Relaxed structures from a DFT study of an adlayer of PF3 on Si-terminated MnP-type RhSi(011) (axes b < a < c)

They can include metastable forms and reference structures, such as a clean host or a free molecule. Learned potentials proposed many of the starting structures, and made any amorphous part.

A slab (F27P9Rh48Si48), relaxed in rev-vdW-DF2 with the first 48 atoms held:
132
Lattice="13.2151 0 0 -5.5688 11.9845 0 0 0 25" pbc="T T F"
Si 12.645 1.027 6
Si 5.431 1.414 6
Si 7.949 4.023 6
Si 0.735 4.41 6
Si 3.253 7.019 6
Si 9.255 7.406 6
Si -1.443 10.016 6
Si 4.559 10.403 6
Rh 10.353 0.718 6.726
Rh 1.421 2.201 6.726
Rh 5.657 3.714 6.726
Rh 9.94 5.197 6.726
Rh 0.961 6.71 6.726
Rh 5.244 8.194 6.726
Rh -3.735 9.707 6.726
Rh 0.548 11.19 6.726
Rh 3.475 0.243 6.992
Rh 7.711 1.756 6.992
Rh -1.221 3.239 6.992
Rh 3.015 4.752 6.992
Rh 7.298 6.235 6.992
Rh -1.681 7.748 6.992
Rh 2.602 9.231 6.992
Rh 6.838 10.744 6.992
Si 3.701 2.543 7.718
Si 9.702 2.93 7.718
Si -0.995 5.539 7.718
Si 5.006 5.926 7.718
Si 7.524 8.535 7.718
Si 0.31 8.922 7.718
Si 2.828 11.531 7.718
Si -4.386 11.918 7.718
Si 0.161 2.173 8.795
Si 6.162 2.559 8.795
Si 8.68 5.169 8.795
Si 1.466 5.556 8.795
Si 3.984 8.165 8.795
Si -3.23 8.552 8.795
Si -0.712 11.161 8.795
Si 5.289 11.548 8.795
Rh 6.848 0.35 9.521
Rh 11.084 1.863 9.521
Rh 2.152 3.346 9.521
Rh 6.388 4.859 9.521
Rh -2.544 6.343 9.521
Rh 1.692 7.856 9.521
Rh 5.975 9.339 9.521
Rh -3.004 10.852 9.521
Rh 4.226 1.405 9.737
Rh 8.444 2.916 9.734
Rh -0.485 4.403 9.727
Rh 3.759 5.92 9.736
Rh 8.032 7.404 9.743
Rh -0.941 8.912 9.726
Rh 3.355 10.395 9.742
Rh 7.56 11.86 9.81
Si 9.124 0.711 10.464
Si 1.939 1.073 10.459
Si 4.464 3.685 10.512
Si 10.404 4.098 10.507
Si -0.229 6.681 10.521
Si 5.723 7.094 10.525
Si 1.06 10.07 10.478
Si 8.274 9.665 10.587
Si 5.62 0.486 11.643
Si 11.717 0.785 11.603
Si 0.899 3.488 11.604
Si 7.037 3.783 11.638
Si 9.418 6.473 11.612
Si 2.312 6.785 11.645
Si 4.773 9.449 11.627
Si -2.418 9.806 11.64
Rh -1.396 3.18 12.192
Rh 3.028 4.581 12.22
Rh -1.667 7.583 12.222
Rh 3.333 0.186 12.251
Rh 7.718 1.591 12.264
Rh 7.146 6.176 12.255
Rh 2.457 9.151 12.282
Rh 0.711 1.177 12.457
Rh -0.171 10.159 12.484
Rh 4.135 11.613 12.512
Rh 6.793 10.653 12.711
Rh 5.031 2.62 12.803
Rh 9.215 4.16 12.838
Rh 0.343 5.596 12.831
Rh 4.519 7.17 12.832
Rh 8.878 8.649 12.81
Si -1.976 5.35 12.935
Si 9.968 1.93 12.981
Si 2.668 2.358 12.993
Si 5.249 4.949 12.976
Si 0.534 7.974 13.04
Si 6.567 8.302 13.043
Si 1.826 11.327 13.049
Si -4.067 11.035 13.242
P 6.016 11.234 14.692
P -3.655 8.065 14.846
P 0.558 4.866 14.931
P 5.204 2.272 14.993
P 4.033 7.23 15.007
P 8.924 4.023 15.053
F 11.653 0.742 15.214
F -3.011 6.692 15.323
F 4.595 10.855 15.294
F 0 3.449 15.351
F -2.497 8.977 15.474
F 1.967 4.726 15.635
F 2.592 7.517 15.609
F 5.899 1.031 15.683
F 8.418 2.671 15.719
P -3.585 11.47 15.74
F 5.911 3.416 15.825
F 3.87 2.284 15.855
F 10.265 4.106 15.891
F 8.071 5.037 15.912
F 4.389 5.97 15.898
F 4.828 8.282 15.881
F 6.84 10.603 15.904
F -2.043 11.628 15.953
F 1.479 0.934 16.062
F -0.147 5.717 16.068
F 8.541 8.194 16.052
F -3.938 10.777 17.102
P 0.093 8.728 17.262
P 2.916 11.94 17.659
F 9.899 0.684 17.793
F 0.124 10.235 17.797
F -1.222 8.265 18.029
F 1.154 8.12 18.274
F 3.354 10.53 18.262
F 7.817 0.556 18.971

A slab (F27P9Rh48Si48), relaxed in rev-vdW-DF2 with the first 48 atoms held:
132
Lattice="13.2151 0 0 -5.5688 11.9845 0 0 0 25" pbc="T T F"
Si 12.645 1.027 6
Si 5.431 1.414 6
Si 7.949 4.023 6
Si 0.735 4.41 6
Si 3.253 7.019 6
Si 9.255 7.406 6
Si -1.443 10.016 6
Si 4.559 10.403 6
Rh 10.353 0.718 6.726
Rh 1.421 2.201 6.726
Rh 5.657 3.714 6.726
Rh 9.94 5.197 6.726
Rh 0.961 6.71 6.726
Rh 5.244 8.194 6.726
Rh -3.735 9.707 6.726
Rh 0.548 11.19 6.726
Rh 3.475 0.243 6.992
Rh 7.711 1.756 6.992
Rh -1.221 3.239 6.992
Rh 3.015 4.752 6.992
Rh 7.298 6.235 6.992
Rh -1.681 7.748 6.992
Rh 2.602 9.231 6.992
Rh 6.838 10.744 6.992
Si 3.701 2.543 7.718
Si 9.702 2.93 7.718
Si -0.995 5.539 7.718
Si 5.006 5.926 7.718
Si 7.524 8.535 7.718
Si 0.31 8.922 7.718
Si 2.828 11.531 7.718
Si -4.386 11.918 7.718
Si 0.161 2.173 8.795
Si 6.162 2.559 8.795
Si 8.68 5.169 8.795
Si 1.466 5.556 8.795
Si 3.984 8.165 8.795
Si -3.23 8.552 8.795
Si -0.712 11.161 8.795
Si 5.289 11.548 8.795
Rh 6.848 0.35 9.521
Rh 11.084 1.863 9.521
Rh 2.152 3.346 9.521
Rh 6.388 4.859 9.521
Rh -2.544 6.343 9.521
Rh 1.692 7.856 9.521
Rh 5.975 9.339 9.521
Rh -3.004 10.852 9.521
Rh 4.212 1.406 9.74
Rh 8.462 2.922 9.743
Rh 8.055 7.401 9.732
Rh 3.353 10.398 9.729
Rh 7.583 11.927 9.748
Rh -0.497 4.383 9.825
Rh 3.741 5.875 9.829
Rh -0.961 8.892 9.827
Si 9.16 0.689 10.532
Si 1.936 1.101 10.473
Si -0.277 6.703 10.501
Si 5.777 7.076 10.468
Si 8.252 9.711 10.492
Si 1.071 10.085 10.46
Si 4.437 3.672 10.599
Si 10.424 4.082 10.57
Si 5.606 0.536 11.619
Si 11.716 0.844 11.631
Si 0.999 3.573 11.635
Si 7.05 3.819 11.617
Si 9.503 6.541 11.62
Si 2.348 6.837 11.627
Si 4.779 9.511 11.636
Si -2.384 9.851 11.647
Rh 7.731 1.616 12.231
Rh 2.496 9.204 12.234
Rh 3.332 0.222 12.271
Rh 7.217 6.189 12.275
Rh 6.844 10.62 12.292
Rh 0.737 1.199 12.524
Rh 4.589 7.2 12.482
Rh 8.844 8.69 12.546
Rh -0.128 10.206 12.47
Rh 0.326 5.742 12.555
Rh -1.247 3.176 12.677
Rh -1.716 7.739 12.736
Rh 5.044 2.671 12.847
Rh 9.273 4.205 12.818
Rh 2.989 4.74 12.775
Rh 4.169 11.626 12.864
Si 9.912 1.959 13.013
Si 2.71 2.365 13.044
Si 5.351 5.017 13.046
Si -1.941 5.421 13.015
Si 6.558 8.363 13.046
Si 1.828 11.366 13.015
Si 0.654 8.034 13.083
Si -4.149 11.001 13.078
P -0.643 2.77 14.755
P 2.592 5.468 14.833
P -2.171 8.246 14.825
P 5.425 1.831 14.914
P 8.634 4.386 14.96
P 4.515 10.991 14.971
F 4.915 0.371 15.24
F 2.939 6.972 15.196
F 0.822 2.793 15.367
F -1.738 9.67 15.371
F 12.098 1.432 15.453
F 6.883 1.664 15.508
F 7.132 4.481 15.483
F -3.624 8.243 15.458
F 3.883 9.635 15.502
F 1.186 5.431 15.566
F 5.966 10.737 15.563
F -1.272 3.767 15.815
F 9.188 5.633 15.761
F -1.481 7.368 15.944
F 9.119 3.275 15.977
F 3.424 4.804 15.998
F 4 11.943 16.118
F 4.793 2.556 16.16
F 1.346 10.773 16.639
P -4.071 11.461 16.742
F 2.412 0.781 16.801
P 6.44 7.669 16.913
P 1.073 9.246 17.022
F 7.336 8.825 17.547
F 5.11 7.949 17.731
F -5.235 11.976 17.69
F 6.989 6.468 17.795
F -3.278 10.595 17.809
F -0.126 9.498 18.034
F 2.232 9.084 18.094

A slab (F27P9Rh48Si48), relaxed in rev-vdW-DF2 with the first 48 atoms held:
132
Lattice="13.2151 0 0 -5.5688 11.9845 0 0 0 25" pbc="T T F"
Si 12.645 1.027 6
Si 5.431 1.414 6
Si 7.949 4.023 6
Si 0.735 4.41 6
Si 3.253 7.019 6
Si 9.255 7.406 6
Si -1.443 10.016 6
Si 4.559 10.403 6
Rh 10.353 0.718 6.726
Rh 1.421 2.201 6.726
Rh 5.657 3.714 6.726
Rh 9.94 5.197 6.726
Rh 0.961 6.71 6.726
Rh 5.244 8.194 6.726
Rh -3.735 9.707 6.726
Rh 0.548 11.19 6.726
Rh 3.475 0.243 6.992
Rh 7.711 1.756 6.992
Rh -1.221 3.239 6.992
Rh 3.015 4.752 6.992
Rh 7.298 6.235 6.992
Rh -1.681 7.748 6.992
Rh 2.602 9.231 6.992
Rh 6.838 10.744 6.992
Si 3.701 2.543 7.718
Si 9.702 2.93 7.718
Si -0.995 5.539 7.718
Si 5.006 5.926 7.718
Si 7.524 8.535 7.718
Si 0.31 8.922 7.718
Si 2.828 11.531 7.718
Si -4.386 11.918 7.718
Si 0.161 2.173 8.795
Si 6.162 2.559 8.795
Si 8.68 5.169 8.795
Si 1.466 5.556 8.795
Si 3.984 8.165 8.795
Si -3.23 8.552 8.795
Si -0.712 11.161 8.795
Si 5.289 11.548 8.795
Rh 6.848 0.35 9.521
Rh 11.084 1.863 9.521
Rh 2.152 3.346 9.521
Rh 6.388 4.859 9.521
Rh -2.544 6.343 9.521
Rh 1.692 7.856 9.521
Rh 5.975 9.339 9.521
Rh -3.004 10.852 9.521
Rh 3.757 5.912 9.743
Rh -0.932 8.939 9.747
Rh 3.35 10.399 9.737
Rh 7.578 11.924 9.736
Rh 4.215 1.396 9.833
Rh 8.443 2.892 9.826
Rh -0.486 4.372 9.827
Rh 8.012 7.372 9.83
Si 1.925 1.086 10.515
Si 4.438 3.727 10.489
Si 10.459 4.064 10.493
Si -0.268 6.72 10.464
Si 8.228 9.73 10.466
Si 1.077 10.087 10.455
Si 9.144 0.691 10.589
Si 5.719 7.074 10.597
Si 5.688 0.55 11.639
Si 11.788 0.933 11.629
Si 7.085 3.928 11.637
Si 9.467 6.516 11.631
Si 2.374 6.832 11.627
Si 4.75 9.546 11.62
Si -2.375 9.866 11.615
Si 0.999 3.502 11.655
Rh -1.674 7.645 12.249
Rh 3.062 4.647 12.292
Rh 2.485 9.196 12.258
Rh 6.814 10.692 12.303
Rh 9.331 4.207 12.532
Rh 0.363 5.702 12.477
Rh 8.843 8.724 12.476
Rh -0.124 10.169 12.536
Rh 0.83 1.209 12.582
Rh 5.044 2.709 12.558
Rh 3.461 0.133 12.699
Rh 7.668 1.731 12.721
Rh -1.187 3.227 12.77
Rh 7.31 6.251 12.788
Rh 4.554 7.224 12.845
Rh 4.17 11.711 12.842
Si 10.014 2.039 13.049
Si 0.555 7.974 13.035
Si 6.538 8.49 13.021
Si 1.857 11.328 13.02
Si 2.775 2.44 13.133
Si 5.279 4.987 13.055
Si -1.952 5.481 13.052
Si -4.206 10.975 13.076
P -1.565 11.254 14.684
P 7.065 2.251 14.771
P -0.599 3.138 14.891
P 8.141 6.304 14.861
P 3.662 7.262 14.918
P 4.663 11.2 14.971
F -2.179 9.846 15.095
F 6.846 3.73 15.295
F 2.575 6.171 15.297
F 9.049 7.545 15.266
F 0.41 4.225 15.448
F 5.812 1.632 15.514
F 0.107 1.88 15.543
F 9.078 5.195 15.496
F 2.861 8.512 15.483
F 5.361 9.853 15.462
F -0.189 11.085 15.463
F 11.201 0.208 15.739
F 3.295 0.094 15.851
F 8.136 1.855 15.87
F 11.484 3.32 15.973
F 3.499 11.199 16.041
F 7.127 6.411 16.058
F 4.595 7.071 16.168
F -1.489 6.516 16.338
P -0.254 7.521 16.458
F 4.377 4.198 16.718
P 3.173 3.157 16.84
P -4.844 10.662 17.078
F 0.598 6.689 17.506
F -0.907 8.55 17.471
F 0.877 0.066 17.843
F 2.263 3.997 17.834
F -3.707 9.863 17.847
F 3.838 2.194 17.913
F 7.125 10.103 17.894

A slab (F27P9Rh48Si48), relaxed in rev-vdW-DF2 with the first 48 atoms held:
132
Lattice="13.2151 0 0 -5.5688 11.9845 0 0 0 25" pbc="T T F"
Si 12.645 1.027 6
Si 5.431 1.414 6
Si 7.949 4.023 6
Si 0.735 4.41 6
Si 3.253 7.019 6
Si 9.255 7.406 6
Si -1.443 10.016 6
Si 4.559 10.403 6
Rh 10.353 0.718 6.726
Rh 1.421 2.201 6.726
Rh 5.657 3.714 6.726
Rh 9.94 5.197 6.726
Rh 0.961 6.71 6.726
Rh 5.244 8.194 6.726
Rh -3.735 9.707 6.726
Rh 0.548 11.19 6.726
Rh 3.475 0.243 6.992
Rh 7.711 1.756 6.992
Rh -1.221 3.239 6.992
Rh 3.015 4.752 6.992
Rh 7.298 6.235 6.992
Rh -1.681 7.748 6.992
Rh 2.602 9.231 6.992
Rh 6.838 10.744 6.992
Si 3.701 2.543 7.718
Si 9.702 2.93 7.718
Si -0.995 5.539 7.718
Si 5.006 5.926 7.718
Si 7.524 8.535 7.718
Si 0.31 8.922 7.718
Si 2.828 11.531 7.718
Si -4.386 11.918 7.718
Si 0.161 2.173 8.795
Si 6.162 2.559 8.795
Si 8.68 5.169 8.795
Si 1.466 5.556 8.795
Si 3.984 8.165 8.795
Si -3.23 8.552 8.795
Si -0.712 11.161 8.795
Si 5.289 11.548 8.795
Rh 6.848 0.35 9.521
Rh 11.084 1.863 9.521
Rh 2.152 3.346 9.521
Rh 6.388 4.859 9.521
Rh -2.544 6.343 9.521
Rh 1.692 7.856 9.521
Rh 5.975 9.339 9.521
Rh -3.004 10.852 9.521
Rh 8.458 2.916 9.735
Rh -0.476 4.409 9.732
Rh 8.059 7.406 9.735
Rh 3.351 10.391 9.726
Rh 7.581 11.906 9.744
Rh 4.207 1.412 9.751
Rh 3.739 5.876 9.823
Rh -0.962 8.887 9.82
Si 9.163 0.679 10.53
Si 1.893 1.108 10.54
Si 10.426 4.098 10.532
Si -0.275 6.691 10.496
Si 5.778 7.077 10.461
Si 8.261 9.704 10.5
Si 1.068 10.079 10.459
Si 4.436 3.674 10.572
Si 5.599 0.506 11.611
Si 11.739 0.794 11.629
Si 0.963 3.529 11.622
Si 7.065 3.793 11.61
Si 9.508 6.497 11.64
Si 2.336 6.816 11.633
Si 4.778 9.496 11.63
Si -2.389 9.83 11.642
Rh 7.741 1.586 12.235
Rh -1.359 3.169 12.249
Rh 2.487 9.187 12.23
Rh 3.298 0.221 12.266
Rh 7.214 6.182 12.263
Rh 6.857 10.607 12.304
Rh 0.308 5.685 12.531
Rh 4.583 7.193 12.477
Rh -0.141 10.185 12.465
Rh 8.847 8.67 12.555
Rh 3.007 4.724 12.749
Rh -1.725 7.685 12.708
Rh 5.043 2.641 12.811
Rh 9.236 4.177 12.827
Rh 4.173 11.592 12.847
Rh 0.686 1.228 12.879
Si 9.958 1.946 13.011
Si 2.713 2.372 13.029
Si 5.361 4.995 12.981
Si 0.639 7.997 13.045
Si 1.822 11.348 13.018
Si -1.925 5.314 13.054
Si 6.558 8.342 13.06
Si -4.141 10.974 13.107
P -2.185 8.239 14.784
P -0.075 1.772 14.894
P 5.359 1.855 14.899
P 2.799 5.334 14.873
P 4.444 10.843 14.936
P 8.662 4.305 14.975
F 4.797 0.43 15.287
F -0.15 3.298 15.309
F 3.906 9.408 15.331
F -1.904 9.721 15.274
F 2.036 6.625 15.383
F 11.721 1.372 15.489
F 7.171 4.434 15.511
F -3.605 8.086 15.469
F 6.784 1.679 15.558
F 5.871 10.676 15.614
F 4.154 5.608 15.665
F 9.263 5.511 15.805
F 2.2 4.314 15.914
F -1.353 7.495 15.907
F 9.139 3.159 15.958
F 0.789 1.297 16.139
F 4.688 2.675 16.071
F 1.009 9.856 16.077
F 3.762 11.663 16.099
P 6.397 7.642 16.978
P -3.67 10.813 17.644
F 4.992 7.832 17.693
P 0.806 9.948 17.669
F -2.409 11.79 17.729
F 6.882 6.364 17.788
F 7.205 8.738 17.812
F 1.03 11.517 17.805
F 2.271 9.486 18.08
F -2.971 9.536 18.297
F -4.424 11.334 18.942

A slab (F30P10Rh48Si48), relaxed in rev-vdW-DF2 with the first 48 atoms held:
136
Lattice="13.2151 0 0 -5.5688 11.9845 0 0 0 25" pbc="T T F"
Si 12.645 1.027 6
Si 5.431 1.414 6
Si 7.949 4.023 6
Si 0.735 4.41 6
Si 3.253 7.019 6
Si 9.255 7.406 6
Si -1.443 10.016 6
Si 4.559 10.403 6
Rh 10.353 0.718 6.726
Rh 1.421 2.201 6.726
Rh 5.657 3.714 6.726
Rh 9.94 5.197 6.726
Rh 0.961 6.71 6.726
Rh 5.244 8.194 6.726
Rh -3.735 9.707 6.726
Rh 0.548 11.19 6.726
Rh 3.475 0.243 6.992
Rh 7.711 1.756 6.992
Rh -1.221 3.239 6.992
Rh 3.015 4.752 6.992
Rh 7.298 6.235 6.992
Rh -1.681 7.748 6.992
Rh 2.602 9.231 6.992
Rh 6.838 10.744 6.992
Si 3.701 2.543 7.718
Si 9.702 2.93 7.718
Si -0.995 5.539 7.718
Si 5.006 5.926 7.718
Si 7.524 8.535 7.718
Si 0.31 8.922 7.718
Si 2.828 11.531 7.718
Si -4.386 11.918 7.718
Si 0.161 2.173 8.795
Si 6.162 2.559 8.795
Si 8.68 5.169 8.795
Si 1.466 5.556 8.795
Si 3.984 8.165 8.795
Si -3.23 8.552 8.795
Si -0.712 11.161 8.795
Si 5.289 11.548 8.795
Rh 6.848 0.35 9.521
Rh 11.084 1.863 9.521
Rh 2.152 3.346 9.521
Rh 6.388 4.859 9.521
Rh -2.544 6.343 9.521
Rh 1.692 7.856 9.521
Rh 5.975 9.339 9.521
Rh -3.004 10.852 9.521
Rh 4.226 1.413 9.728
Rh 8.45 2.919 9.734
Rh 8.033 7.406 9.734
Rh -0.938 8.915 9.726
Rh 3.36 10.401 9.737
Rh -0.502 4.379 9.83
Rh 3.736 5.861 9.8
Rh 7.565 11.883 9.826
Si 1.939 1.09 10.433
Si 9.127 0.726 10.47
Si -0.244 6.712 10.474
Si 1.074 10.077 10.486
Si 4.468 3.68 10.604
Si 10.413 4.081 10.591
Si 5.704 7.099 10.556
Si 8.272 9.673 10.582
Si 5.677 0.574 11.624
Si 11.773 0.928 11.649
Si 0.975 3.572 11.642
Si 7.072 3.87 11.625
Si 9.469 6.552 11.608
Si 4.832 9.552 11.634
Si -2.334 9.836 11.608
Si 2.453 6.876 11.655
Rh 3.41 0.228 12.217
Rh 7.202 6.265 12.247
Rh 7.743 1.692 12.291
Rh -1.63 7.664 12.251
Rh 2.526 9.224 12.312
Rh 0.801 1.239 12.504
Rh 0.385 5.731 12.54
Rh -0.103 10.226 12.51
Rh 4.165 11.706 12.513
Rh 3.05 4.736 12.704
Rh 6.877 10.756 12.706
Rh -1.233 3.251 12.774
Rh 9.261 4.261 12.848
Rh 8.929 8.711 12.84
Si 2.782 2.364 12.889
Rh 5.096 2.717 12.888
Si 9.947 2.001 12.984
Si -1.936 5.506 13.007
Rh 4.604 7.325 12.975
Si 0.604 8.026 13.011
Si 6.632 8.403 13.017
Si 1.881 11.406 13.012
Si 5.39 5.072 13.121
Si -3.974 11.057 13.063
P 2.672 4.73 14.895
P 6.59 11.127 14.867
P 5.26 1.816 14.966
P -1.011 3.218 14.979
P 8.481 4.269 14.97
P 4.013 8.04 14.996
P 9.337 8.252 15.004
F 3.949 9.603 15.258
F 6.372 0.761 15.38
F 7.1 4.923 15.42
F 4.032 0.972 15.505
F 2.572 3.285 15.546
F -2.609 7.459 15.544
F 5.35 11.867 15.507
F 1.433 5.355 15.637
F 8.245 2.877 15.694
F 2.613 7.708 15.675
F -0.967 10.178 15.679
F -5.507 11.924 15.656
F 11.033 2.504 15.778
F 0.174 2.588 15.794
F -1.097 4.591 15.764
F 6.594 9.861 15.818
F 3.801 5.238 15.879
F 8.255 7.494 15.873
F -3.717 9.515 15.946
F 9.371 4.923 16.096
F 5.41 2.77 16.213
F 4.923 7.684 16.237
P -0.079 9.057 16.397
F 1.101 10.017 16.873
F -0.885 9.008 17.766
P 8.822 0.179 17.851
F 2.545 1.733 18.167
F 3.965 10.775 18.187
P 2.814 0.168 18.315
F 4.406 0.237 18.39
F 9.972 1.136 18.405
F 7.867 0.239 19.122
F 2.536 0.054 19.877

A slab (F30P10Rh48Si48), relaxed in rev-vdW-DF2 with the first 48 atoms held:
136
Lattice="13.2151 0 0 -5.5688 11.9845 0 0 0 25" pbc="T T F"
Si 12.645 1.027 6
Si 5.431 1.414 6
Si 7.949 4.023 6
Si 0.735 4.41 6
Si 3.253 7.019 6
Si 9.255 7.406 6
Si -1.443 10.016 6
Si 4.559 10.403 6
Rh 10.353 0.718 6.726
Rh 1.421 2.201 6.726
Rh 5.657 3.714 6.726
Rh 9.94 5.197 6.726
Rh 0.961 6.71 6.726
Rh 5.244 8.194 6.726
Rh -3.735 9.707 6.726
Rh 0.548 11.19 6.726
Rh 3.475 0.243 6.992
Rh 7.711 1.756 6.992
Rh -1.221 3.239 6.992
Rh 3.015 4.752 6.992
Rh 7.298 6.235 6.992
Rh -1.681 7.748 6.992
Rh 2.602 9.231 6.992
Rh 6.838 10.744 6.992
Si 3.701 2.543 7.718
Si 9.702 2.93 7.718
Si -0.995 5.539 7.718
Si 5.006 5.926 7.718
Si 7.524 8.535 7.718
Si 0.31 8.922 7.718
Si 2.828 11.531 7.718
Si -4.386 11.918 7.718
Si 0.161 2.173 8.795
Si 6.162 2.559 8.795
Si 8.68 5.169 8.795
Si 1.466 5.556 8.795
Si 3.984 8.165 8.795
Si -3.23 8.552 8.795
Si -0.712 11.161 8.795
Si 5.289 11.548 8.795
Rh 6.848 0.35 9.521
Rh 11.084 1.863 9.521
Rh 2.152 3.346 9.521
Rh 6.388 4.859 9.521
Rh -2.544 6.343 9.521
Rh 1.692 7.856 9.521
Rh 5.975 9.339 9.521
Rh -3.004 10.852 9.521
Rh 4.216 1.397 9.719
Rh 8.452 2.929 9.734
Rh -0.459 4.417 9.747
Rh 8.045 7.4 9.739
Rh -0.94 8.905 9.738
Rh 3.748 5.896 9.828
Rh 3.322 10.371 9.826
Rh 7.569 11.88 9.837
Si 9.128 0.726 10.474
Si 1.959 1.091 10.47
Si 10.464 4.088 10.477
Si -0.263 6.718 10.48
Si 5.763 7.087 10.46
Si 4.454 3.664 10.61
Si 8.268 9.666 10.563
Si 1.023 10.067 10.602
Si 5.65 0.599 11.606
Si 0.986 3.5 11.633
Si 7.015 3.862 11.621
Si 9.479 6.51 11.633
Si 2.346 6.903 11.639
Si 4.799 9.552 11.647
Si -2.283 9.814 11.607
Si 11.741 0.854 11.657
Rh 7.186 6.225 12.25
Rh 3.428 0.227 12.279
Rh 7.739 1.682 12.275
Rh -1.331 3.201 12.268
Rh -1.662 7.622 12.301
Rh 0.792 1.219 12.507
Rh 9.262 4.213 12.486
Rh 0.334 5.672 12.545
Rh 4.577 7.211 12.508
Rh 4.163 11.7 12.526
Rh 2.975 4.683 12.639
Rh 6.842 10.728 12.74
Rh 8.876 8.664 12.797
Rh 2.563 9.214 12.768
Rh 5.112 2.756 12.896
Rh -0.138 10.235 12.871
Si -4.025 11 12.928
Si 9.98 2.021 13.049
Si 6.543 8.367 13.009
Si 1.858 11.478 12.992
Si 2.78 2.307 13.12
Si 5.337 5.086 13.12
Si -1.955 5.347 13.086
Si 0.528 7.963 13.062
P 2.202 4.977 14.678
P 6.113 2.474 14.921
P 9.149 7.925 14.904
P 3.097 9.185 14.914
P -1.004 10.518 14.933
P 6.664 11.318 14.867
F 7.209 3.581 15.249
F 0.994 4.121 15.254
F 8.53 6.519 15.315
F -2.568 10.432 15.261
F 11.391 0.564 15.388
F 6.977 1.239 15.44
F 1.861 6.354 15.382
F -2.651 7.692 15.596
F 4.207 8.255 15.558
F 3.56 10.555 15.57
F -5.208 11.679 15.637
F -0.786 11.892 15.686
F 3.245 4.519 15.787
F 6.16 10.245 15.902
P -2.015 4.789 16.046
F 1.961 8.887 15.96
F 8.512 8.774 16.069
F -0.552 9.577 16.115
F 11.636 3.279 16.217
F 5.273 2.665 16.255
F 9.972 4.779 17.042
F -0.943 5.469 16.986
P 2.215 1.664 17.175
P 5.833 5.952 17.192
F 6.436 7.358 17.632
F 0.732 1.912 17.7
F 2.456 0.249 17.862
P 9.21 1.177 17.92
F 7.999 0.159 18.121
F 6.797 5.025 18.052
F 2.971 2.559 18.248
F 4.581 5.94 18.171
F 10.392 0.165 18.262
F 9.125 1.895 19.335

A slab (F30P10Rh48Si48), relaxed in rev-vdW-DF2 with the first 48 atoms held:
136
Lattice="13.2151 0 0 -5.5688 11.9845 0 0 0 25" pbc="T T F"
Si 12.645 1.027 6
Si 5.431 1.414 6
Si 7.949 4.023 6
Si 0.735 4.41 6
Si 3.253 7.019 6
Si 9.255 7.406 6
Si -1.443 10.016 6
Si 4.559 10.403 6
Rh 10.353 0.718 6.726
Rh 1.421 2.201 6.726
Rh 5.657 3.714 6.726
Rh 9.94 5.197 6.726
Rh 0.961 6.71 6.726
Rh 5.244 8.194 6.726
Rh -3.735 9.707 6.726
Rh 0.548 11.19 6.726
Rh 3.475 0.243 6.992
Rh 7.711 1.756 6.992
Rh -1.221 3.239 6.992
Rh 3.015 4.752 6.992
Rh 7.298 6.235 6.992
Rh -1.681 7.748 6.992
Rh 2.602 9.231 6.992
Rh 6.838 10.744 6.992
Si 3.701 2.543 7.718
Si 9.702 2.93 7.718
Si -0.995 5.539 7.718
Si 5.006 5.926 7.718
Si 7.524 8.535 7.718
Si 0.31 8.922 7.718
Si 2.828 11.531 7.718
Si -4.386 11.918 7.718
Si 0.161 2.173 8.795
Si 6.162 2.559 8.795
Si 8.68 5.169 8.795
Si 1.466 5.556 8.795
Si 3.984 8.165 8.795
Si -3.23 8.552 8.795
Si -0.712 11.161 8.795
Si 5.289 11.548 8.795
Rh 6.848 0.35 9.521
Rh 11.084 1.863 9.521
Rh 2.152 3.346 9.521
Rh 6.388 4.859 9.521
Rh -2.544 6.343 9.521
Rh 1.692 7.856 9.521
Rh 5.975 9.339 9.521
Rh -3.004 10.852 9.521
Rh 4.216 1.397 9.719
Rh 8.452 2.929 9.734
Rh -0.458 4.417 9.744
Rh 8.046 7.4 9.739
Rh -0.939 8.904 9.74
Rh 3.748 5.896 9.827
Rh 3.322 10.37 9.825
Rh 7.569 11.879 9.837
Si 9.128 0.725 10.473
Si 1.959 1.09 10.469
Si 10.464 4.089 10.476
Si -0.265 6.717 10.483
Si 5.763 7.086 10.457
Si 4.453 3.664 10.607
Si 8.268 9.665 10.56
Si 1.024 10.065 10.6
Si 5.648 0.594 11.605
Si 0.983 3.497 11.631
Si 7.013 3.857 11.619
Si 9.484 6.502 11.64
Si 2.341 6.901 11.639
Si 4.794 9.548 11.646
Si -2.285 9.806 11.608
Si 11.737 0.85 11.655
Rh 7.186 6.222 12.246
Rh 3.426 0.223 12.276
Rh 7.737 1.677 12.272
Rh -1.335 3.195 12.259
Rh -1.666 7.615 12.303
Rh 0.789 1.216 12.503
Rh 9.259 4.207 12.483
Rh 0.329 5.663 12.544
Rh 4.575 7.206 12.504
Rh 4.162 11.696 12.525
Rh 2.976 4.68 12.63
Rh 6.839 10.726 12.736
Rh 8.87 8.663 12.795
Rh 2.561 9.209 12.772
Rh 5.11 2.751 12.894
Rh -0.14 10.227 12.867
Si -4.027 10.998 12.923
Si 6.537 8.364 13.001
Si 1.855 11.472 12.989
Si 9.979 2.018 13.051
Si 2.777 2.303 13.117
Si 5.337 5.081 13.113
Si -1.956 5.333 13.125
Si 0.524 7.953 13.066
P 2.228 4.982 14.675
P 6.101 2.466 14.921
P 9.108 7.938 14.905
P 3.095 9.189 14.918
P -1 10.484 14.933
P 6.664 11.323 14.86
F 7.186 3.58 15.26
F 1.044 4.106 15.273
F 8.44 6.556 15.321
F -2.567 10.427 15.26
F 11.404 0.58 15.38
F 6.975 1.235 15.433
F 1.87 6.356 15.378
F -2.702 7.657 15.607
F 4.21 8.267 15.563
F 3.548 10.563 15.574
F -5.205 11.672 15.63
F -0.748 11.831 15.721
F 3.293 4.551 15.774
P -2.005 4.836 15.808
F 6.148 10.26 15.9
F -1.54 3.345 15.995
F 1.961 8.887 15.966
F 8.498 8.809 16.068
F -0.574 9.499 16.091
F 5.258 2.639 16.256
F -0.958 5.561 16.73
F 9.974 4.812 16.782
P 2.201 1.67 17.148
P 5.857 5.957 17.23
F 0.702 1.929 17.624
F 6.419 7.376 17.683
F 2.422 0.271 17.87
P 9.254 1.229 17.886
F 6.886 5.051 18.039
F 7.994 0.289 18.146
F 10.385 0.166 18.245
F 2.923 2.589 18.224
F 4.641 5.873 18.248
F 9.237 2.003 19.274
